Relaxed structures from a DFT study of MgCp2 adsorbed on Si(100)-(2×1), with one OH and one H on each dimer, and every OH on the same side of the row

They can include metastable forms and reference structures, such as a clean host or a free molecule. Learned potentials proposed many of the starting structures, and made any amorphous part.

A slab (C10H34MgO4Si56), relaxed in r2SCAN+rVV10 with the first 32 atoms held:
105
Lattice="10.8715 0 0 0 10.8715 0 0 0 32" pbc="T T F"
H 0.806 0.806 5.006
H 6.239 0.804 5
H 1.912 1.912 5.006
H 7.35 1.914 5
H 3.524 3.524 5.006
H 8.957 3.522 5
H 4.63 4.63 5.006
H 10.068 4.632 5
H 0.804 6.239 5
H 6.242 6.242 5.006
H 7.348 7.348 5.006
H 1.914 7.35 5
H 3.522 8.957 5
H 8.959 8.959 5.006
H 4.632 10.068 5
H 10.066 10.066 5.006
Si 0 0 5.928
Si 5.436 0 5.928
Si 2.718 2.718 5.928
Si 8.154 2.718 5.928
Si 0 5.436 5.928
Si 5.436 5.436 5.928
Si 2.718 8.154 5.928
Si 8.154 8.154 5.928
Si 4.077 1.359 7.287
Si 9.513 1.359 7.287
Si 1.359 4.077 7.287
Si 6.795 4.077 7.287
Si 4.077 6.795 7.287
Si 9.513 6.795 7.287
Si 1.359 9.513 7.287
Si 6.795 9.513 7.287
Si 8.128 0.022 8.642
Si 5.442 2.693 8.643
Si 8.188 5.417 8.643
Si 2.695 5.455 8.645
Si 0.023 8.114 8.636
Si 5.414 8.181 8.646
Si 2.743 10.868 8.648
Si 10.852 2.743 8.65
Si 1.375 1.385 9.942
Si 4.051 4.059 9.932
Si 6.808 6.801 9.913
Si 9.509 9.492 9.898
Si 6.781 1.359 10.071
Si 9.524 4.086 10.09
Si 1.354 6.781 10.084
Si 4.082 9.532 10.079
Si 5.476 5.388 11.192
Si 0.039 10.818 11.182
Si 2.69 2.755 11.332
Si 8.154 8.161 11.253
Si 8.147 2.714 11.449
Si 2.72 8.157 11.446
Si 5.43 0.02 11.5
Si 0.017 5.424 11.523
Si 9.588 1.235 12.586
Si 4.175 6.702 12.6
Si 6.732 4.131 12.734
Si 9.452 6.873 12.727
Si 1.304 9.568 12.725
Si 4.002 1.45 12.776
Si 6.869 9.466 12.752
Si 1.397 4.025 12.901
Si 7.663 5.936 13.925
Si 5.931 7.615 13.864
Si 10.374 8.662 13.941
Si 8.685 10.401 13.935
Si 2.203 0.494 13.956
Si 0.396 2.106 13.953
Si 4.933 3.254 13.989
Si 3.276 5.039 13.997
H 7.994 5.59 15.341
H 10.751 8.287 15.339
H 2.547 0.117 15.361
O 8.294 0.067 15.448
O 10.456 2.143 15.401
H 5.321 2.898 15.387
H 0.077 5.065 15.36
O 5.248 7.864 15.37
O 3.119 5.826 15.511
H 3.781 6.543 15.58
H 8.882 0.776 15.752
H 5.691 8.423 16.014
H 10.825 2.717 16.1
H 2.057 3.4 16.218
C 0.336 4.843 16.388
H 3.135 8.776 16.353
C 1.352 3.944 16.835
C 2.907 8.315 17.302
Mg 1.986 6.141 17.384
C 10.57 5.371 17.534
H 9.753 6.079 17.531
H 0.831 9.018 17.696
H 4.784 7.201 17.822
C 1.69 8.446 18.014
C 3.774 7.491 18.072
C 1.339 3.945 18.251
C 0.317 4.819 18.675
H 1.994 3.369 18.887
C 1.806 7.721 19.22
C 3.086 7.126 19.257
H 0.065 5.042 19.7
H 1.04 7.619 19.973
H 3.48 6.509 20.051

A slab (C10H34MgO4Si56), relaxed in r2SCAN+rVV10 with the first 32 atoms held:
105
Lattice="10.8715 0 0 0 10.8715 0 0 0 32" pbc="T T F"
H 0.806 0.806 5.006
H 6.239 0.804 5
H 1.912 1.912 5.006
H 7.35 1.914 5
H 3.524 3.524 5.006
H 8.957 3.522 5
H 4.63 4.63 5.006
H 10.068 4.632 5
H 0.804 6.239 5
H 6.242 6.242 5.006
H 7.348 7.348 5.006
H 1.914 7.35 5
H 3.522 8.957 5
H 8.959 8.959 5.006
H 4.632 10.068 5
H 10.066 10.066 5.006
Si 0 0 5.928
Si 5.436 0 5.928
Si 2.718 2.718 5.928
Si 8.154 2.718 5.928
Si 0 5.436 5.928
Si 5.436 5.436 5.928
Si 2.718 8.154 5.928
Si 8.154 8.154 5.928
Si 4.077 1.359 7.287
Si 9.513 1.359 7.287
Si 1.359 4.077 7.287
Si 6.795 4.077 7.287
Si 4.077 6.795 7.287
Si 9.513 6.795 7.287
Si 1.359 9.513 7.287
Si 6.795 9.513 7.287
Si 8.128 0.022 8.645
Si 5.453 2.688 8.642
Si 10.85 2.744 8.643
Si 8.179 5.425 8.645
Si 2.693 5.457 8.644
Si 0.011 8.128 8.644
Si 5.416 8.178 8.646
Si 2.75 10.854 8.641
Si 1.373 1.369 9.914
Si 4.068 4.064 9.918
Si 6.804 6.81 9.93
Si 9.491 9.499 9.927
Si 6.786 1.353 10.084
Si 9.517 4.088 10.076
Si 1.349 6.792 10.077
Si 4.087 9.521 10.083
Si 5.466 5.4 11.206
Si 0.035 10.838 11.191
Si 2.711 2.724 11.27
Si 8.132 8.171 11.299
Si 8.154 2.723 11.453
Si 10.869 5.439 11.497
Si 2.722 8.15 11.451
Si 5.444 10.866 11.511
Si 9.606 1.27 12.617
Si 4.162 6.697 12.634
Si 4.007 1.431 12.742
Si 6.738 4.139 12.731
Si 1.299 9.569 12.712
Si 1.423 4.021 12.778
Si 9.437 6.867 12.751
Si 6.847 9.456 12.839
Si 2.205 0.494 13.93
Si 0.468 2.177 13.913
Si 4.934 3.231 13.943
Si 3.246 4.97 13.947
Si 10.379 8.664 13.943
Si 8.715 10.423 13.946
Si 7.639 5.94 13.958
Si 5.866 7.599 13.97
H 2.536 0.11 15.334
H 5.308 2.873 15.347
H 10.759 8.319 15.346
O 10.671 2.429 15.428
H 8 5.563 15.359
O 8.439 0.156 15.475
O 2.859 5.484 15.477
O 5.143 7.761 15.456
H 5.552 0.053 15.554
H 9.038 0.879 15.709
H 3.408 6.214 15.792
H 0.245 3.029 16.033
H 5.408 8.468 16.067
H 8.206 3.16 16.267
C 5.465 10.748 16.617
H 7.179 9.374 17.051
H 3.73 1.152 17.192
C 8.002 2.99 17.314
C 6.311 9.913 17.404
C 4.514 0.469 17.485
H 6.179 4.223 17.671
H 9.657 1.622 17.939
Mg 6.65 1.24 18.035
C 6.933 3.552 18.057
C 8.767 2.18 18.195
C 5.875 9.998 18.75
C 4.772 0.01 18.799
C 7.037 3.093 19.394
C 8.169 2.245 19.48
H 6.314 9.481 19.59
H 4.217 0.283 19.684
H 6.375 3.353 20.206
H 8.523 1.745 20.37

A slab (C10H34MgO4Si56), relaxed in r2SCAN+rVV10 with the first 32 atoms held:
105
Lattice="10.8715 0 0 0 10.8715 0 0 0 32" pbc="T T F"
H 0.806 0.806 5.006
H 6.239 0.804 5
H 1.912 1.912 5.006
H 7.35 1.914 5
H 3.524 3.524 5.006
H 8.957 3.522 5
H 4.63 4.63 5.006
H 10.068 4.632 5
H 0.804 6.239 5
H 6.242 6.242 5.006
H 7.348 7.348 5.006
H 1.914 7.35 5
H 3.522 8.957 5
H 8.959 8.959 5.006
H 4.632 10.068 5
H 10.066 10.066 5.006
Si 0 0 5.928
Si 5.436 0 5.928
Si 2.718 2.718 5.928
Si 8.154 2.718 5.928
Si 0 5.436 5.928
Si 5.436 5.436 5.928
Si 2.718 8.154 5.928
Si 8.154 8.154 5.928
Si 4.077 1.359 7.287
Si 9.513 1.359 7.287
Si 1.359 4.077 7.287
Si 6.795 4.077 7.287
Si 4.077 6.795 7.287
Si 9.513 6.795 7.287
Si 1.359 9.513 7.287
Si 6.795 9.513 7.287
Si 8.137 0.025 8.648
Si 5.472 2.699 8.644
Si 10.848 2.736 8.647
Si 8.175 5.398 8.636
Si 2.696 5.461 8.643
Si 0.026 8.148 8.649
Si 5.409 8.177 8.641
Si 2.724 10.848 8.643
Si 1.334 1.341 9.935
Si 4.09 4.084 9.913
Si 6.789 6.776 9.897
Si 9.53 9.539 9.941
Si 6.815 1.37 10.088
Si 9.502 4.06 10.084
Si 1.363 6.804 10.077
Si 4.062 9.513 10.07
Si 2.756 2.675 11.194
Si 8.189 8.105 11.181
Si 10.846 0.034 11.333
Si 5.436 5.443 11.253
Si 5.439 -0.001 11.44
Si 10.869 5.431 11.446
Si 8.174 2.706 11.534
Si 2.713 8.163 11.491
Si 1.45 3.98 12.614
Si 6.871 9.397 12.589
Si 4.029 1.415 12.72
Si 6.726 4.156 12.733
Si 9.448 6.843 12.713
Si 4.152 6.747 12.75
Si 1.281 9.579 12.765
Si 9.566 1.307 12.912
Si 4.93 3.225 13.932
Si 3.191 4.915 13.873
Si 7.649 5.95 13.94
Si 5.963 7.692 13.934
Si 10.347 8.63 13.948
Si 2.253 0.493 13.958
Si 0.615 2.267 14
Si 8.553 10.267 13.954
H 5.28 2.864 15.339
H 8.029 5.584 15.338
H 10.696 8.233 15.346
H 2.639 0.156 15.363
O 2.47 5.214 15.355
O 5.571 8.241 15.443
O 7.745 10.358 15.403
O 0.574 2.942 15.571
H 1.12 3.753 15.606
H 6.159 8.952 15.742
H 10.674 0.024 15.802
H 8.87 2.036 16.125
H 3.025 5.507 16.087
H 8.246 10.758 16.14
C 10.289 0.405 16.739
C 9.328 1.447 16.909
H 3.314 3.282 16.886
Mg 0.55 2.22 17.65
H 1.477 5.114 17.711
C 2.693 3.227 17.768
C 10.662 10.816 18.024
C 1.731 4.182 18.195
H 0.498 10.026 18.23
C 9.132 1.624 18.297
H 3.333 1.292 18.663
C 2.703 2.168 18.707
H 8.466 2.341 18.753
C 9.948 0.695 18.978
C 1.159 3.708 19.403
C 1.762 2.471 19.718
H 10.024 0.593 20.05
H 0.401 4.213 19.984
H 1.53 1.855 20.573

A slab (C10H34MgO4Si56), relaxed in r2SCAN+rVV10 with the first 32 atoms held:
105
Lattice="10.8715 0 0 0 10.8715 0 0 0 32" pbc="T T F"
H 0.806 0.806 5.006
H 6.239 0.804 5
H 1.912 1.912 5.006
H 7.35 1.914 5
H 3.524 3.524 5.006
H 8.957 3.522 5
H 4.63 4.63 5.006
H 10.068 4.632 5
H 0.804 6.239 5
H 6.242 6.242 5.006
H 7.348 7.348 5.006
H 1.914 7.35 5
H 3.522 8.957 5
H 8.959 8.959 5.006
H 4.632 10.068 5
H 10.066 10.066 5.006
Si 0 0 5.928
Si 5.436 0 5.928
Si 2.718 2.718 5.928
Si 8.154 2.718 5.928
Si 0 5.436 5.928
Si 5.436 5.436 5.928
Si 2.718 8.154 5.928
Si 8.154 8.154 5.928
Si 4.077 1.359 7.287
Si 9.513 1.359 7.287
Si 1.359 4.077 7.287
Si 6.795 4.077 7.287
Si 4.077 6.795 7.287
Si 9.513 6.795 7.287
Si 1.359 9.513 7.287
Si 6.795 9.513 7.287
Si 8.133 0.025 8.645
Si 5.465 2.703 8.643
Si 10.845 2.74 8.644
Si 8.168 5.408 8.643
Si 2.698 5.461 8.644
Si 0.029 8.14 8.643
Si 5.412 8.174 8.645
Si 2.733 10.844 8.644
Si 1.343 1.346 9.921
Si 4.091 4.09 9.921
Si 6.782 6.782 9.924
Si 9.526 9.525 9.922
Si 6.803 1.369 10.08
Si 9.503 4.071 10.081
Si 1.367 6.805 10.079
Si 4.07 9.506 10.079
Si 2.748 2.687 11.195
Si 8.188 8.121 11.201
Si 10.859 0.01 11.284
Si 5.424 5.447 11.284
Si 8.158 2.715 11.506
Si 0.002 5.437 11.451
Si 2.724 8.151 11.502
Si 5.441 10.869 11.451
Si 1.444 3.984 12.627
Si 6.889 9.421 12.632
Si 4.013 1.413 12.711
Si 9.457 6.854 12.722
Si 1.291 9.583 12.745
Si 9.572 1.299 12.809
Si 6.724 4.149 12.751
Si 4.138 6.736 12.805
Si 2.222 0.51 13.943
Si 0.543 2.258 13.946
Si 4.915 3.208 13.932
Si 3.163 4.89 13.94
Si 7.658 5.952 13.945
Si 5.974 7.701 13.948
Si 10.368 8.649 13.946
Si 8.615 10.32 13.948
H 2.607 0.16 15.343
H 5.259 2.81 15.333
H 8.043 5.596 15.348
H 10.72 8.271 15.349
O 2.471 5.123 15.441
O 0.208 2.83 15.469
O 5.626 8.26 15.472
O 7.93 10.525 15.453
H 0.795 3.549 15.739
H 7.979 2.66 15.825
H 6.193 8.992 15.752
H 8.282 0.312 16.067
H 5.272 5.462 16.1
H 3.034 5.462 16.15
C 7.984 2.537 16.9
C 5.231 5.367 17.177
H 6.34 1.065 17.265
H 3.762 3.712 17.519
H 9.625 3.903 17.524
C 7.121 1.699 17.661
C 8.842 3.215 17.802
H 6.686 6.921 17.82
C 4.441 4.449 17.924
C 6.004 6.127 18.087
Mg 6.668 3.901 18.236
C 7.453 1.86 19.029
C 8.513 2.799 19.116
C 4.73 4.649 19.296
C 5.698 5.681 19.397
H 6.984 1.35 19.858
H 9.002 3.12 20.024
H 4.286 4.111 20.121
H 6.113 6.074 20.313

The free adsorbate (C10H10Mg), relaxed in r2SCAN+rVV10:
21
C10H10Mg
Mg 0.005 -0.001 -0.009
C 2.059 1.065 0.201
C 1.407 1.128 1.459
C 0.229 1.901 1.304
C 0.152 2.316 -0.049
C 1.283 1.8 -0.731
H 2.99 0.56 -0.007
H 1.755 0.677 2.377
H -0.479 2.142 2.084
H -0.625 2.93 -0.481
H 1.519 1.952 -1.774
C -1.368 -1.727 0.717
C -2.056 -1.028 -0.306
C -1.321 -1.177 -1.509
C -0.179 -1.969 -1.229
C -0.208 -2.308 0.147
H -1.68 -1.812 1.748
H -2.985 -0.487 -0.193
H -1.592 -0.772 -2.473
H 0.574 -2.273 -1.942
H 0.519 -2.916 0.667
